Relaxed surfaces of HfZr5N6 (C2/m)

Miller indices refer to the conventional cell with roughly a = 5.6 Å, b = 9.8 Å, c = 5.6 Å, beta = 109.5°. A slab's termination, or an adsorbate's site, needn't be the most stable one. Unless it was free, the lattice is the bulk crystal's, which may come from another functional.

A (131) slab (5 Hf, 30 N and 25 Zr atoms), relaxed in r2SCAN:
60
Lattice="7.2346 0 0 -2.886 8.6828 0 0 0 24.2311" pbc="T T F"
N 4.35 8.676 7.438
N 4.316 1.475 7.469
N 1.486 2.9 7.458
N 5.75 4.324 7.461
N 2.9 5.742 7.47
N 0 7.229 7.536
Zr 2.151 0.727 7.652
Zr 6.506 2.159 7.666
Hf 3.619 3.61 7.66
Zr 0.726 5.043 7.656
Zr 5.051 6.506 7.651
Zr 2.188 7.959 7.656
N 2.178 0.682 9.834
Zr 4.357 1.434 9.823
Zr 1.422 2.884 9.819
N 3.609 3.608 9.792
Zr -1.439 4.327 9.82
N 0.717 5.096 9.836
Zr 2.899 5.795 9.829
N -2.132 6.517 9.831
Hf 0 7.226 9.83
N 2.127 7.937 9.845
Zr 4.326 8.678 9.812
N 6.506 2.163 9.885
N 7.222 0.027 12.114
Zr 2.168 0.717 12.12
N 4.364 1.455 12.115
Hf 6.506 2.163 12.116
N 1.414 2.87 12.116
Zr 3.61 3.608 12.111
N 5.79 4.298 12.118
Zr 0.725 5.057 12.114
Zr 5.063 6.504 12.116
N -0.002 7.231 12.078
Zr 2.167 7.951 12.118
N 2.894 5.777 12.153
N 6.507 2.163 14.346
N 2.169 0.718 14.439
Zr 4.356 1.441 14.412
Zr 1.421 2.891 14.409
N 3.6 3.643 14.397
Zr -1.434 4.33 14.42
N 0.765 5.071 14.386
Hf 2.892 5.782 14.401
N 5.024 6.491 14.4
Zr -0.007 7.213 14.402
N 2.175 7.912 14.395
Zr 4.331 8.681 14.412
Hf 2.159 0.715 16.571
Zr 6.507 2.167 16.565
Zr 3.627 3.598 16.58
Zr 0.704 5.049 16.575
Zr -2.159 6.502 16.58
Zr 2.166 7.965 16.575
N 2.892 5.779 16.696
N 0.028 0.001 16.77
N 4.292 1.425 16.773
N 1.462 2.85 16.762
N 5.777 4.332 16.793
N -0.008 7.266 16.761

A (10-1) slab (5 Hf, 30 N and 25 Zr atoms), relaxed in r2SCAN:
60
Lattice="6.4769 0 0 0 9.7027 0 0 0 24.2235" pbc="T T F"
N 3.236 0 7.454
N 6.474 0 7.523
N 0.027 3.261 7.468
N 3.205 3.264 7.456
N 0.027 6.442 7.468
N 3.205 6.438 7.456
Zr 1.625 1.626 7.648
Zr 1.625 8.077 7.648
Zr 4.846 1.622 7.652
Hf 1.619 4.851 7.661
Zr 4.852 4.851 7.666
Zr 4.846 8.08 7.652
Zr 3.241 0 9.813
Hf 6.47 0 9.82
N 1.591 1.593 9.83
N 4.882 1.586 9.838
Zr 3.251 3.217 9.814
Zr 6.46 3.229 9.818
N 1.621 4.851 9.792
Zr 3.251 6.486 9.814
Zr 6.46 6.474 9.818
N 1.591 8.11 9.83
N 4.882 8.117 9.838
N 4.851 4.851 9.875
N 0.003 0 12.082
N 3.231 0 12.141
Zr 1.617 1.628 12.112
Zr 4.855 1.622 12.112
N 3.256 3.262 12.113
N 6.454 3.262 12.11
Zr 1.617 4.851 12.112
Hf 4.855 4.851 12.112
N 3.256 6.441 12.113
N 6.454 6.441 12.11
Zr 1.617 8.075 12.112
Zr 4.855 8.081 12.112
N 4.859 4.851 14.349
Hf 3.241 0 14.403
Zr 6.469 0 14.41
N 1.643 1.593 14.394
N 4.828 1.586 14.386
Zr 3.25 3.229 14.405
Zr 6.46 3.217 14.41
N 1.612 4.851 14.431
Zr 3.25 6.474 14.405
Zr 6.46 6.486 14.41
N 1.643 8.11 14.394
N 4.828 8.117 14.386
Zr 1.609 1.626 16.575
Zr 4.864 1.622 16.572
Hf 1.614 4.851 16.563
Zr 4.859 4.851 16.558
Zr 1.609 8.077 16.575
Zr 4.864 8.08 16.572
N 3.237 0 16.701
N 6.474 0 16.77
N 0.028 3.264 16.767
N 3.206 3.261 16.755
N 0.028 6.438 16.767
N 3.206 6.442 16.755
